Relaxed structures from a DFT study of Rh(111) under a methylated silica monolayer that faces it with 4 methyl groups per Si8O12 cell

They can include metastable forms and reference structures, such as a clean host or a free molecule. Learned potentials proposed many of the starting structures, and made any amorphous part.

A slab (Rh52), relaxed in r2SCAN+rVV10 with the first 26 atoms held:
52
Lattice="9.3751 2.3197 0 -6.6965 6.9592 0 0 0 30" pbc="T T F"
Rh 0 0 7.5
Rh -1.339 2.32 7.5
Rh 1.339 2.32 7.5
Rh 4.018 2.32 7.5
Rh 6.697 2.32 7.5
Rh -2.679 4.639 7.5
Rh 0 4.639 7.5
Rh 2.679 4.639 7.5
Rh 5.357 4.639 7.5
Rh -4.018 6.959 7.5
Rh -1.339 6.959 7.5
Rh 1.339 6.959 7.5
Rh 4.018 6.959 7.5
Rh 0 1.546 9.687
Rh 2.679 1.546 9.687
Rh 5.357 1.546 9.687
Rh -1.339 3.866 9.687
Rh 1.339 3.866 9.687
Rh 4.018 3.866 9.687
Rh 6.697 3.866 9.687
Rh -5.357 6.186 9.687
Rh -2.679 6.186 9.687
Rh 0 6.186 9.687
Rh 2.679 6.186 9.687
Rh 5.357 6.186 9.687
Rh 1.339 8.506 9.687
Rh 1.339 0.773 11.835
Rh -2.679 3.093 11.835
Rh 0 3.093 11.835
Rh 2.679 3.093 11.835
Rh 5.357 3.093 11.835
Rh 8.036 3.093 11.835
Rh -4.018 5.413 11.835
Rh -1.339 5.413 11.835
Rh 1.339 5.413 11.835
Rh 4.018 5.413 11.835
Rh -2.679 7.732 11.835
Rh 0 7.732 11.835
Rh 2.679 7.732 11.835
Rh 0 0 13.991
Rh -1.339 2.32 13.991
Rh 1.339 2.32 13.991
Rh 4.018 2.32 13.991
Rh 6.697 2.32 13.991
Rh -2.679 4.639 13.991
Rh 0 4.639 13.991
Rh 2.679 4.639 13.991
Rh 5.357 4.639 13.991
Rh -4.018 6.959 13.991
Rh -1.339 6.959 13.991
Rh 1.339 6.959 13.991
Rh 4.018 6.959 13.991

A slab (C8H24O12Rh52Si8), relaxed in r2SCAN+rVV10 with the first 26 atoms held:
104
Lattice="9.3751 2.3197 0 -6.6965 6.9592 0 0 0 30" pbc="T T F"
Rh 0 0 7.5
Rh -1.339 2.32 7.5
Rh 1.339 2.32 7.5
Rh 4.018 2.32 7.5
Rh 6.697 2.32 7.5
Rh -2.679 4.639 7.5
Rh 0 4.639 7.5
Rh 2.679 4.639 7.5
Rh 5.357 4.639 7.5
Rh -4.018 6.959 7.5
Rh -1.339 6.959 7.5
Rh 1.339 6.959 7.5
Rh 4.018 6.959 7.5
Rh 0 1.546 9.687
Rh 2.679 1.546 9.687
Rh 5.357 1.546 9.687
Rh -1.339 3.866 9.687
Rh 1.339 3.866 9.687
Rh 4.018 3.866 9.687
Rh 6.697 3.866 9.687
Rh -5.357 6.186 9.687
Rh -2.679 6.186 9.687
Rh 0 6.186 9.687
Rh 2.679 6.186 9.687
Rh 5.357 6.186 9.687
Rh 1.339 8.506 9.687
Rh 1.339 0.774 11.831
Rh -2.68 3.093 11.836
Rh -0.001 3.093 11.832
Rh 2.679 3.093 11.832
Rh 5.358 3.095 11.84
Rh 8.034 3.092 11.836
Rh -4.017 5.414 11.835
Rh -1.338 5.412 11.839
Rh 1.338 5.413 11.834
Rh 4.018 5.412 11.832
Rh -2.68 7.732 11.836
Rh -0.001 7.732 11.831
Rh 2.678 7.732 11.831
Rh -1.338 2.318 13.99
Rh 1.34 2.321 13.985
Rh 4.014 2.321 13.992
Rh 6.698 2.318 14
Rh 9.371 2.319 13.99
Rh -2.679 4.641 13.99
Rh -0.001 4.64 14.007
Rh 2.677 4.637 13.988
Rh 5.356 4.641 14.007
Rh -4.019 6.96 14.004
Rh -1.341 6.959 13.991
Rh 1.344 6.958 13.987
Rh 4.012 6.962 13.986
H 7.134 1.855 16.535
H 4.509 5.239 16.463
H 1.021 3.546 16.627
H -0.512 4.439 16.636
H -4.942 6.161 16.641
H -3.94 7.628 16.574
H 6.076 4.43 16.715
H -0.512 7.328 16.692
H 1.032 0.777 16.999
H -3.454 3.849 17.017
H 5.452 1.923 17.126
H 1.007 5.247 17.116
C 5.405 5.207 17.1
C -4.759 7.133 17.115
C 0.444 4.311 17.162
C -0.317 8.304 17.151
Si 4.931 4.872 18.849
Si 0.182 3.792 18.911
Si -4.33 6.911 18.892
O 1.639 7.189 18.896
Si 0.284 8.103 18.882
O -0.584 2.35 18.957
O 4.164 3.432 18.951
O -2.99 5.983 19.02
O 3.905 5.975 19.419
O 2.707 1.344 19.634
O 7.376 2.547 19.571
O 1.608 3.719 19.684
O -5.579 6.25 19.695
O -0.74 4.82 19.751
O 6.251 4.894 19.803
O -0.877 7.433 19.803
Si 2.95 7.191 19.873
Si 2.985 2.9 19.952
Si 7.654 4.081 19.976
Si -1.721 6.065 20.052
C 2.42 7 21.626
C -1.134 1.873 21.717
C 3.515 3.099 21.704
H 1.849 6.076 21.744
H -0.202 1.313 21.829
C -2.311 5.991 21.794
H 4.43 2.528 21.88
H 3.723 4.146 21.934
H 1.78 7.833 21.928
H -0.943 2.911 21.998
H -2.855 5.058 21.959
H -2.987 6.82 22.013
H 3.275 6.967 22.304
H 2.749 2.745 22.397
H 7.507 3.781 22.413
H -1.479 6.033 22.499

A slab (C8H24O12Rh52Si8), relaxed in r2SCAN+rVV10 with the first 26 atoms held:
104
Lattice="9.3751 2.3197 0 -6.6965 6.9592 0 0 0 30" pbc="T T F"
Rh 0 0 7.5
Rh -1.339 2.32 7.5
Rh 1.339 2.32 7.5
Rh 4.018 2.32 7.5
Rh 6.697 2.32 7.5
Rh -2.679 4.639 7.5
Rh 0 4.639 7.5
Rh 2.679 4.639 7.5
Rh 5.357 4.639 7.5
Rh -4.018 6.959 7.5
Rh -1.339 6.959 7.5
Rh 1.339 6.959 7.5
Rh 4.018 6.959 7.5
Rh 0 1.546 9.687
Rh 2.679 1.546 9.687
Rh 5.357 1.546 9.687
Rh -1.339 3.866 9.687
Rh 1.339 3.866 9.687
Rh 4.018 3.866 9.687
Rh 6.697 3.866 9.687
Rh -5.357 6.186 9.687
Rh -2.679 6.186 9.687
Rh 0 6.186 9.687
Rh 2.679 6.186 9.687
Rh 5.357 6.186 9.687
Rh 1.339 8.506 9.687
Rh 1.338 0.774 11.831
Rh -2.679 3.093 11.831
Rh 0.001 3.094 11.835
Rh 2.679 3.095 11.835
Rh 5.358 3.092 11.835
Rh 8.035 3.092 11.833
Rh -4.017 5.415 11.835
Rh -1.339 5.413 11.834
Rh 1.339 5.409 11.845
Rh 4.018 5.413 11.831
Rh -2.681 7.732 11.836
Rh 0 7.733 11.835
Rh 2.678 7.731 11.833
Rh -1.342 2.317 13.988
Rh 1.337 2.318 13.985
Rh 4.02 2.317 13.987
Rh 6.696 2.319 14.006
Rh -2.683 4.637 13.989
Rh -0.005 4.639 14.007
Rh 2.683 4.639 14.011
Rh 5.365 4.642 13.985
Rh -4.019 6.959 14.008
Rh -1.34 6.96 13.989
Rh 1.34 6.965 13.992
Rh 4.018 6.965 13.987
Rh 2.677 9.278 13.989
H 3.056 5.213 16.248
H -0.862 3.948 16.367
H -3.83 7.155 16.438
H 5.88 2.031 16.797
H 4.249 4.01 16.789
H 0.943 8.765 16.754
H 1.438 1.171 16.857
H 6.961 3.438 16.917
H 0.516 4.97 16.852
H 2.522 3.673 16.993
C 3.28 4.459 17.025
H -1.139 5.574 17.017
H -5.309 6.361 17.019
C -0.508 4.684 17.103
C -4.678 7.246 17.138
C 6.831 2.39 17.208
Si 3.319 5.304 18.664
O 4.602 6.288 18.743
Si -0.658 3.98 18.798
O 0.173 2.584 18.934
O 1.991 6.21 18.868
Si -4.025 7.368 18.857
O 3.645 1.703 18.98
Si 6.861 2.208 19.04
O -2.203 3.61 19.141
O -3.194 6.027 19.238
O -0.107 7.624 19.486
O 8.297 2.647 19.638
Si -3.499 4.47 19.613
O 5.709 3.114 19.751
O 3.346 4.203 19.874
O -0.129 5.025 19.931
O 1.486 0.561 19.97
Si 0.083 1.377 20.038
Si 0.794 6.363 19.966
Si 4.146 2.797 20.08
C -3.792 4.272 21.421
C -0.206 2.038 21.733
H -4.663 4.851 21.738
H 5.409 5.543 21.672
C 1.454 6.608 21.668
H 2.049 7.523 21.712
C 3.922 2.195 21.804
H -1.213 2.456 21.803
H 4.465 1.256 21.939
H 2.871 2.008 22.03
H 0.502 2.833 21.976
H -2.927 4.623 21.987
H 2.09 5.769 21.959
H 0.645 6.694 22.396
H -0.115 1.25 22.483
H 4.308 2.917 22.527

A slab (C8H24O12Rh52Si8), relaxed in r2SCAN+rVV10 with the first 26 atoms held:
104
Lattice="9.3751 2.3197 0 -6.6965 6.9592 0 0 0 30" pbc="T T F"
Rh 0 0 7.5
Rh -1.339 2.32 7.5
Rh 1.339 2.32 7.5
Rh 4.018 2.32 7.5
Rh 6.697 2.32 7.5
Rh -2.679 4.639 7.5
Rh 0 4.639 7.5
Rh 2.679 4.639 7.5
Rh 5.357 4.639 7.5
Rh -4.018 6.959 7.5
Rh -1.339 6.959 7.5
Rh 1.339 6.959 7.5
Rh 4.018 6.959 7.5
Rh 0 1.546 9.687
Rh 2.679 1.546 9.687
Rh 5.357 1.546 9.687
Rh -1.339 3.866 9.687
Rh 1.339 3.866 9.687
Rh 4.018 3.866 9.687
Rh 6.697 3.866 9.687
Rh -5.357 6.186 9.687
Rh -2.679 6.186 9.687
Rh 0 6.186 9.687
Rh 2.679 6.186 9.687
Rh 5.357 6.186 9.687
Rh 1.339 8.506 9.687
Rh 1.339 0.771 11.839
Rh -2.679 3.093 11.836
Rh 0 3.094 11.834
Rh 2.679 3.093 11.833
Rh 5.358 3.096 11.839
Rh 8.037 3.094 11.833
Rh -4.017 5.414 11.835
Rh -1.336 5.411 11.837
Rh 1.34 5.414 11.834
Rh 4.019 5.412 11.836
Rh -2.678 7.733 11.83
Rh 0 7.733 11.832
Rh 2.679 7.733 11.832
Rh 0 0.001 14.001
Rh -1.337 2.319 13.986
Rh 1.343 2.319 13.99
Rh 4.017 2.322 13.988
Rh 6.696 2.318 13.99
Rh -2.677 4.645 13.99
Rh 0.001 4.639 14.009
Rh 2.68 4.638 13.989
Rh 5.359 4.642 14.016
Rh -4.016 6.959 13.999
Rh -1.334 6.961 13.988
Rh 1.34 6.959 13.988
Rh 4.018 6.963 13.988
H 5.245 5.524 16.337
H -0.009 3.971 16.433
H -2.529 7.198 16.458
H -0.334 0.434 16.748
H 0.998 8.552 16.719
H 4.961 3.83 16.833
H 1.625 4.566 16.813
H 2.669 7.963 16.768
H 2.904 1.418 16.863
C 0.584 4.561 17.15
H 6.562 4.566 17.054
C 5.485 4.756 17.09
H 0.212 5.59 17.139
C 1.995 8.746 17.132
H -4.052 6.649 17.181
C -3.309 7.451 17.189
Si 0.421 3.831 18.835
Si 4.988 5.361 18.758
O 3.386 5.618 18.804
O 5.227 1.876 18.854
O 1.039 2.329 18.86
Si -2.556 7.63 18.859
Si 1.934 8.748 18.973
O -3.656 4.445 19.131
O -1.136 3.728 19.288
O -1.779 6.275 19.306
O 7.553 2.875 19.526
O 1.494 7.289 19.538
O -5.993 6.797 19.615
Si -2.229 4.803 19.83
O 5.378 4.287 19.925
O 3.021 0.999 20.003
Si 1.416 1.244 20.022
Si 5.993 2.783 19.973
O 1.194 4.722 19.964
Si 2.277 5.929 19.963
C 3.039 6.091 21.631
H 3.767 6.906 21.63
C 0.889 1.805 21.694
H -0.187 1.994 21.701
C 5.815 2.096 21.672
C -2.344 4.761 21.666
H -0.495 8.033 21.701
H 3.557 5.174 21.92
H 4.768 2.071 21.979
H 1.397 2.728 21.979
H -2.708 3.79 22.01
H -3.029 5.532 22.028
H -1.364 4.939 22.115
H 1.106 1.044 22.447
H 6.374 2.692 22.396
H 2.281 6.313 22.385

A slab (C8H24O12Rh52Si8), relaxed in r2SCAN+rVV10 with the first 26 atoms held:
104
Lattice="9.3751 2.3197 0 -6.6965 6.9592 0 0 0 30" pbc="T T F"
Rh 0 0 7.5
Rh -1.339 2.32 7.5
Rh 1.339 2.32 7.5
Rh 4.018 2.32 7.5
Rh 6.697 2.32 7.5
Rh -2.679 4.639 7.5
Rh 0 4.639 7.5
Rh 2.679 4.639 7.5
Rh 5.357 4.639 7.5
Rh -4.018 6.959 7.5
Rh -1.339 6.959 7.5
Rh 1.339 6.959 7.5
Rh 4.018 6.959 7.5
Rh 0 1.546 9.687
Rh 2.679 1.546 9.687
Rh 5.357 1.546 9.687
Rh -1.339 3.866 9.687
Rh 1.339 3.866 9.687
Rh 4.018 3.866 9.687
Rh 6.697 3.866 9.687
Rh -5.357 6.186 9.687
Rh -2.679 6.186 9.687
Rh 0 6.186 9.687
Rh 2.679 6.186 9.687
Rh 5.357 6.186 9.687
Rh 1.339 8.506 9.687
Rh 1.338 0.772 11.838
Rh -2.679 3.092 11.835
Rh 0 3.093 11.833
Rh 2.68 3.093 11.833
Rh 5.357 3.096 11.841
Rh 8.036 3.094 11.832
Rh -4.017 5.414 11.834
Rh -1.337 5.411 11.838
Rh 1.34 5.414 11.835
Rh 4.018 5.412 11.836
Rh -2.678 7.733 11.831
Rh -0.001 7.733 11.832
Rh 2.68 7.732 11.832
Rh 0 0.002 13.997
Rh -1.337 2.319 13.987
Rh 1.342 2.318 13.991
Rh 4.015 2.32 13.991
Rh 6.696 2.318 13.991
Rh -2.677 4.642 13.99
Rh 0 4.639 14.004
Rh 2.678 4.638 13.99
Rh 5.359 4.641 14.014
Rh -4.019 6.958 13.997
Rh -1.335 6.96 13.99
Rh 1.339 6.958 13.991
Rh 4.018 6.963 13.988
H 5.437 4.312 16.422
H 0.714 3.364 16.518
H -2.641 6.748 16.513
H 1.965 7.768 16.518
H 8.826 2.559 16.749
H 4.59 5.853 16.721
H 4.145 1.532 16.823
H -0.22 4.838 16.844
H -3.037 3.407 17.02
H 2.629 0.654 17.115
C 5.386 5.194 17.084
H 0.589 8.714 17.121
C 0.606 4.214 17.204
H 1.528 4.8 17.161
C -2.977 7.548 17.185
C 1.677 8.609 17.163
Si 5.042 4.65 18.811
O -1.085 2.733 18.937
Si 0.283 3.606 18.913
O 3.648 3.822 18.851
O -5.494 5.858 18.882
Si -2.442 7.198 18.911
Si 2.264 8.312 18.883
O -0.822 7.123 18.981
O 6.176 3.639 19.402
O 1.445 2.603 19.458
O -2.969 5.754 19.454
O 1.705 6.915 19.514
O 4.954 5.917 19.826
O 3.716 1.377 19.944
O 8.519 2.554 19.887
Si -4.425 5.215 19.934
Si 2.977 2.821 19.954
Si 7.678 3.937 19.958
O 0.164 4.837 19.972
Si 0.232 6.456 20.032
C 3.071 3.537 21.648
C -1.695 2.232 21.693
H 2.59 4.516 21.67
C -4.811 5.704 21.667
H -2.254 3.166 21.764
H -4.812 6.792 21.759
C -0.104 7.01 21.755
H -0.052 8.098 21.819
H -0.673 2.423 22.029
H 4.112 3.665 21.955
H 3.578 7.658 21.96
H -1.104 6.701 22.069
H 2.578 2.893 22.38
H 7.231 3.828 22.376
H -4.077 5.301 22.368
H 0.616 6.589 22.46

A slab (C8H24O12Rh52Si8), relaxed in r2SCAN+rVV10 with the first 26 atoms held:
104
Lattice="9.3751 2.3197 0 -6.6965 6.9592 0 0 0 30" pbc="T T F"
Rh 0 0 7.5
Rh -1.339 2.32 7.5
Rh 1.339 2.32 7.5
Rh 4.018 2.32 7.5
Rh 6.697 2.32 7.5
Rh -2.679 4.639 7.5
Rh 0 4.639 7.5
Rh 2.679 4.639 7.5
Rh 5.357 4.639 7.5
Rh -4.018 6.959 7.5
Rh -1.339 6.959 7.5
Rh 1.339 6.959 7.5
Rh 4.018 6.959 7.5
Rh 0 1.546 9.687
Rh 2.679 1.546 9.687
Rh 5.357 1.546 9.687
Rh -1.339 3.866 9.687
Rh 1.339 3.866 9.687
Rh 4.018 3.866 9.687
Rh 6.697 3.866 9.687
Rh -5.357 6.186 9.687
Rh -2.679 6.186 9.687
Rh 0 6.186 9.687
Rh 2.679 6.186 9.687
Rh 5.357 6.186 9.687
Rh 1.339 8.506 9.687
Rh 1.341 0.771 11.836
Rh -2.679 3.093 11.839
Rh 0.001 3.093 11.831
Rh 2.676 3.092 11.836
Rh 5.358 3.092 11.83
Rh 8.036 3.092 11.832
Rh -4.019 5.412 11.831
Rh -1.339 5.412 11.832
Rh 1.339 5.414 11.836
Rh 4.018 5.412 11.833
Rh -2.678 7.733 11.833
Rh 0.002 7.731 11.839
Rh 2.677 7.732 11.838
Rh 0 0.002 13.99
Rh -1.341 2.318 13.993
Rh 1.341 2.321 13.998
Rh 4.018 2.318 13.991
Rh 6.698 2.323 13.988
Rh -2.676 4.637 13.994
Rh -0.003 4.638 13.988
Rh 2.68 4.637 13.99
Rh 5.357 4.641 13.997
Rh -4.019 6.959 13.995
Rh -1.341 6.959 13.989
Rh 1.339 6.958 14.017
Rh 4.02 6.956 13.987
H 0.791 7.186 16.392
H -0.561 2.365 16.534
H 4.181 3.583 16.511
H -4.028 6.209 16.499
H -2.603 5.168 16.686
H 1.188 2.479 16.801
H 2.538 7.129 16.752
H 5.654 2.659 16.852
H 1.531 5.687 17.008
H 5.627 4.415 17.109
C -3.149 6.011 17.129
C 1.553 6.778 17.076
H -2.504 6.893 17.103
H 0.323 0.972 17.18
C 0.256 2.062 17.203
C 5.037 3.497 17.193
Si -3.676 5.615 18.848
O 4.794 6.587 18.846
Si 1.202 7.33 18.8
O 7.875 1.991 18.871
Si -0.07 2.684 18.906
Si 4.451 3.233 18.917
O -0.146 4.304 18.889
O 3.553 1.883 18.991
O -0.259 6.848 19.34
O 3.48 4.431 19.444
O -1.505 2.185 19.498
O -4.616 6.776 19.506
O -2.4 5.407 19.834
O 2.315 6.751 19.835
Si -0.781 5.413 19.903
Si 3.731 5.965 19.917
Si 2.432 1.318 20.031
O 1.077 2.204 19.956
O 5.695 3.112 19.961
Si 7.316 3.054 19.979
C -0.257 5.105 21.642
C 4.377 6.062 21.639
C 7.885 2.61 21.673
H 8.975 2.556 21.703
H 0.832 5.1 21.714
H 5.33 5.533 21.714
C 3.064 1.32 21.76
H -2.726 7.674 21.83
H 4.543 7.102 21.93
H -0.624 4.134 21.984
H 0.795 8.593 21.966
H 3.312 2.336 22.077
H -0.644 5.87 22.318
H 7.555 3.345 22.41
H 3.68 5.616 22.351
H 2.328 0.918 22.458

A slab (C8H24O12Si8), relaxed in r2SCAN+rVV10 with the first 52 atoms held:
52
Lattice="9.3751 2.3197 0 -6.6965 6.9592 0 0 0 30" pbc="T T F"
Si 5.353 5.975 18.775
H 5.411 5.716 16.329
H 0.58 3.742 16.402
H 1.826 8.229 16.388
H -2.464 7.939 16.475
H 3.457 2.524 16.843
H -0.897 2.845 16.781
H -4.708 4.931 16.795
H 0.676 2.047 16.906
H -2.952 4.744 16.873
H 0.387 7.322 16.867
H 5.207 2.356 17.023
C -3.904 4.231 17.031
H 1.98 6.564 16.974
C 4.252 1.84 17.147
C 0.148 2.99 17.065
C 1.437 7.504 17.105
Si 0.281 3.494 18.831
Si 1.628 8.09 18.84
Si 4.037 1.335 18.905
O 7.55 2.548 19.044
O 3.949 5.186 19.011
O -0.491 4.908 19.065
O 6.552 4.948 19.104
O -4.076 7.515 19.091
O 1.821 3.711 19.248
O 3.183 8.328 19.186
O -1.491 7.291 19.375
O -0.338 2.332 19.801
O -3.908 4.927 19.8
O 4.105 2.65 19.875
Si 7.563 3.948 19.871
Si 3.247 4.039 19.925
Si -4.783 6.305 19.916
O 1.039 6.965 19.872
Si -0.427 6.248 19.986
C 7.089 3.656 21.625
H 6.12 3.154 21.669
C 3.096 4.617 21.667
H 2.533 5.552 21.699
C -0.795 5.836 21.743
C -4.989 6.772 21.685
H 1.147 0.747 21.756
H -1.777 5.362 21.81
H 7.822 3.016 22.123
H 4.082 4.803 22.1
H -0.057 5.139 22.147
H 7.026 4.592 22.184
H -5.523 6 22.243
H -4.019 6.925 22.163
H 2.588 3.88 22.292
H -0.795 6.729 22.372

A slab (C8H24O12Si8), relaxed in r2SCAN+rVV10 with the first 52 atoms held:
52
Lattice="9.3751 2.3197 0 -6.6965 6.9592 0 0 0 30" pbc="T T F"
Si -0.265 4.661 18.648
H -0.332 4.711 16.193
H 2.466 1.067 16.273
H 6.85 2.243 16.42
H 1.721 2.601 16.748
H 3.472 2.407 16.839
H -0.683 3.084 16.807
H 4.968 5.777 16.765
H 8.551 2.313 16.907
H -1.917 4.342 16.881
H 3.348 6.472 16.909
C 2.517 1.894 16.983
C -0.846 4.15 16.977
H -4.603 5.195 17.046
H 0.931 7.776 17.114
C 7.573 1.906 17.166
C 4.371 6.528 17.287
Si 2.401 1.284 18.715
O 1.354 4.585 18.749
O 0.981 0.52 18.947
Si 7.068 2.432 18.857
O 6.959 4.052 18.916
O -0.682 6.198 18.933
O -3.128 7.156 19.036
Si 4.412 6.236 19.104
O 5.627 1.804 19.266
O 3.858 4.751 19.477
O -3.445 4.021 19.677
Si -1.632 7.288 19.662
O 2.548 2.482 19.808
O -0.865 3.686 19.816
Si 2.426 4.1 19.882
O 3.498 7.311 19.901
Si -2.292 2.926 20.017
O 1.434 8.903 19.998
Si 3.051 8.85 20.131
C -1.65 7.049 21.487
C 1.922 4.605 21.58
H 1.849 5.694 21.64
C 6.922 4.625 21.743
H -2.053 6.067 21.745
H 0.952 4.179 21.843
C -5.78 7.099 21.796
H 0.735 1.208 21.928
H 5.96 4.119 21.858
H -4.709 6.927 21.918
H -0.639 7.122 21.894
H 7.706 3.91 21.994
H -2.266 7.811 21.969
H 2.655 4.276 22.319
H -2.416 3.128 22.459
H -6.3 6.557 22.588

A slab (C8H24O12Si8), relaxed in r2SCAN+rVV10 with the first 52 atoms held:
52
Lattice="9.3751 2.3197 0 -6.6965 6.9592 0 0 0 30" pbc="T T F"
Si 4.297 2.014 18.803
H -0.68 1.18 16.427
H 4.048 2.447 16.397
H -3.994 4.817 16.407
H 0.639 5.866 16.392
H 1.06 1.212 16.748
H 5.5 1.492 16.73
H -2.539 3.86 16.726
H 2.379 5.881 16.713
H 1.43 4.422 17.039
C 0.099 0.844 17.114
C 4.885 2.322 17.086
H 5.489 3.231 17.057
C -3.156 4.684 17.094
C 1.415 5.514 17.073
H -2.556 5.595 17.081
H 2.799 9.031 17.097
Si -0.218 1.438 18.827
Si -3.741 4.343 18.806
O 4.728 5.315 18.826
Si 1.104 6.085 18.795
O -3.302 7.625 18.85
O 1.06 7.707 18.841
O -0.263 3.06 18.855
O 3.333 3.202 19.368
O 7.716 3.272 19.415
O -4.7 5.519 19.403
O -0.337 5.594 19.38
O 5.54 1.868 19.843
O -2.494 4.17 19.837
O 2.251 5.549 19.817
O 0.926 0.912 19.859
Si 7.159 1.826 19.911
Si -0.875 4.151 19.904
Si 3.638 4.714 19.883
Si -4.386 7.031 19.916
C -0.348 3.79 21.63
C 4.289 4.753 21.605
C -3.726 7.068 21.634
C 0.986 8.385 21.631
H 0.741 3.778 21.7
H 5.219 4.186 21.669
H -2.789 6.512 21.69
H 2.075 8.359 21.699
H 3.169 1.137 21.946
H -0.718 2.812 21.947
H 4.498 5.781 21.912
H 0.605 7.405 21.93
H 7.309 2.165 22.343
H 3.575 4.326 22.312
H -0.73 4.538 22.328
H -4.431 6.629 22.342

A slab (C8H24O12Si8), relaxed in r2SCAN+rVV10 with the first 52 atoms held:
52
Lattice="9.3751 2.3197 0 -6.6965 6.9592 0 0 0 30" pbc="T T F"
Si 0.436 3.814 18.837
H 0.045 3.963 16.419
H 5.325 5.682 16.402
H -2.521 7.207 16.415
H 8.934 2.695 16.696
H 2.551 7.912 16.712
H 0.886 8.511 16.69
H 2.861 1.355 16.846
H 5.034 3.987 16.83
H 1.66 4.554 16.843
H 6.618 4.715 17.126
C 5.542 4.904 17.137
H 0.241 5.563 17.148
C 1.887 8.695 17.084
C 0.614 4.536 17.153
H -4.003 6.581 17.152
C -3.298 7.415 17.154
O 5.153 1.913 18.842
Si 5.015 5.421 18.823
O 3.411 5.672 18.844
Si -2.574 7.619 18.834
O 1.015 2.298 18.851
Si 1.869 8.708 18.924
O -1.121 3.749 19.302
O -3.641 4.486 19.279
O -1.743 6.299 19.295
O 7.512 2.848 19.498
O -6.04 6.751 19.528
O 1.437 7.257 19.522
Si -2.173 4.845 19.884
O 2.978 0.928 19.967
Si 1.374 1.178 19.984
Si 5.956 2.783 19.967
O 5.376 4.299 19.952
O 1.236 4.682 19.966
Si 2.267 5.935 19.979
C 0.84 1.698 21.667
H -0.236 1.89 21.673
C 5.783 2.065 21.653
C -2.189 4.844 21.724
C 2.99 6.132 21.66
H 3.695 6.966 21.666
H -0.54 7.997 21.66
H 4.737 2.047 21.966
H 1.348 2.614 21.975
H 3.527 5.232 21.964
H -2.537 3.882 22.106
H -1.187 5.027 22.118
H -2.854 5.624 22.104
H 1.052 0.921 22.404
H 6.353 2.64 22.385
H 2.212 6.337 22.4
